Relaxed structures from a DFT study of gaseous ScCl2I; name: dichloroiodoscandium

They can include metastable forms and fragments. An ion may have rearranged or come apart. Learned potentials proposed many of the starting structures.

The cation of ScCl2I (2 Cl, 1 I and 1 Sc atoms, charge +1, doublet), relaxed in ωB97X-D3(BJ):
4
pbc="F F F"
Sc 0.248 0.151 -0.715
Cl -1.822 -0.59 -0.244
Cl 0.871 2.205 -0.241
I 0.703 -1.765 1.2

The anion of ScCl2I (2 Cl, 1 I and 1 Sc atoms, charge -1, doublet), relaxed in ωB97X-D3(BJ):
4
pbc="F F F"
Sc 0.043 0.036 -0.069
Cl 1.344 -1.28 -1.576
Cl -0.102 2.399 -0.38
I -1.285 -1.156 2.025

The neutral form of ScClI (1 Cl, 1 I and 1 Sc atoms, doublet), relaxed in ωB97X-D3(BJ):
3
pbc="F F F"
Sc -0.096 0.031 0.061
Cl -2.012 0.624 1.272
I 2.107 -0.655 -1.333

The cation of ScClI (1 Cl, 1 I and 1 Sc atoms, charge +1, singlet), relaxed in ωB97X-D3(BJ):
3
pbc="F F F"
Sc -0.166 0.727 -0.344
Cl -1.552 0.119 1.23
I 1.718 -0.846 -0.886

The anion of ScClI (1 Cl, 1 I and 1 Sc atoms, charge -1, singlet), relaxed in ωB97X-D3(BJ):
3
pbc="F F F"
Sc -0.004 0.053 0.11
Cl -0.423 1.077 2.198
I 0.428 -1.131 -2.308
